Relaxed crystal structures

BaMnO2 (P3121), relaxed in PBE:
{"group": "P3_121", "cell": {"a": 5.827, "c": 6.938}, "sites": [["Ba", "3b", 0.3429, 0, "5/6"], ["Mn", "3a", 0.3849, 0, "1/3"], ["O", "6c", 0.4544, 0.317, 0.1979]]}

BaMn2O3 (Immm), relaxed in PBE:
{"group": "Immm", "cell": {"a": 4.427, "b": 10.821, "c": 3.524}, "sites": [["Ba", "2d", 0.5, 0, 0.5], ["Mn", "4g", 0, 0.1869, 0], ["O", "2a", 0, 0, 0], ["O", "4h", 0, 0.2935, 0.5]]}

MnO (I-4m2), relaxed in PBE:
{"group": "I-4m2", "cell": {"a": 3.38, "c": 4.432}, "sites": [["Mn", "2a", 0, 0, 0], ["O", "2c", 0, 0.5, 0.25]]}

MnO (P42/mnm), relaxed in PBE:
{"group": "P4_2/mnm", "cell": {"a": 5.81, "c": 3.191}, "sites": [["Mn", "4f", 0.1677, 0.1677, 0], ["O", "4g", 0.185, -0.185, 0]]}

K2Mn2O3 (P42/nnm), relaxed in PBE:
{"group": "P4_2/nnm", "origin": 1, "cell": {"a": 5.249, "c": 9.077}, "sites": [["K", "4c", 0, 0.5, 0], ["Mn", "4g", 0, 0, 0.2144], ["O", "2a", 0, 0, 0], ["O", "4e", 0.25, 0.25, 0.25]]}

MgMn4O5 (I-4m2), relaxed in PBE:
{"group": "I-4m2", "cell": {"a": 3.241, "c": 23.997}, "sites": [["Mg", "2a", 0, 0, 0], ["Mn", "4e", 0, 0, 0.401], ["Mn", "4e", 0, 0, 0.1996], ["O", "4f", 0, 0.5, 0.0478], ["O", "4f", 0, 0.5, 0.8507], ["O", "2c", 0, 0.5, 0.25]]}

LiMnO2 (C2/m), relaxed in PBE:
{"group": "C2/m", "cell": {"a": 5.558, "b": 2.793, "c": 5.508, "beta": 117.6}, "sites": [["Li", "2d", 0, 0.5, 0.5], ["Mn", "2a", 0, 0, 0], ["O", "4i", 0.2752, 0, 0.7669]]}

MnO (R-3m), relaxed in PBE:
{"group": "R-3m", "cell": {"a": 3.183, "c": 7.445}, "sites": [["Mn", "3a", 0, 0, 0], ["O", "3b", 0, 0, 0.5]]}

MgMn3O4 (P-4m2), relaxed in PBE:
{"group": "P-4m2", "cell": {"a": 3.241, "c": 9.581}, "sites": [["Mg", "1a", 0, 0, 0], ["Mn", "2f", 0.5, 0.5, 0.2479], ["Mn", "1d", 0, 0, 0.5], ["O", "2g", 0, 0.5, 0.1197], ["O", "2g", 0, 0.5, 0.6261]]}
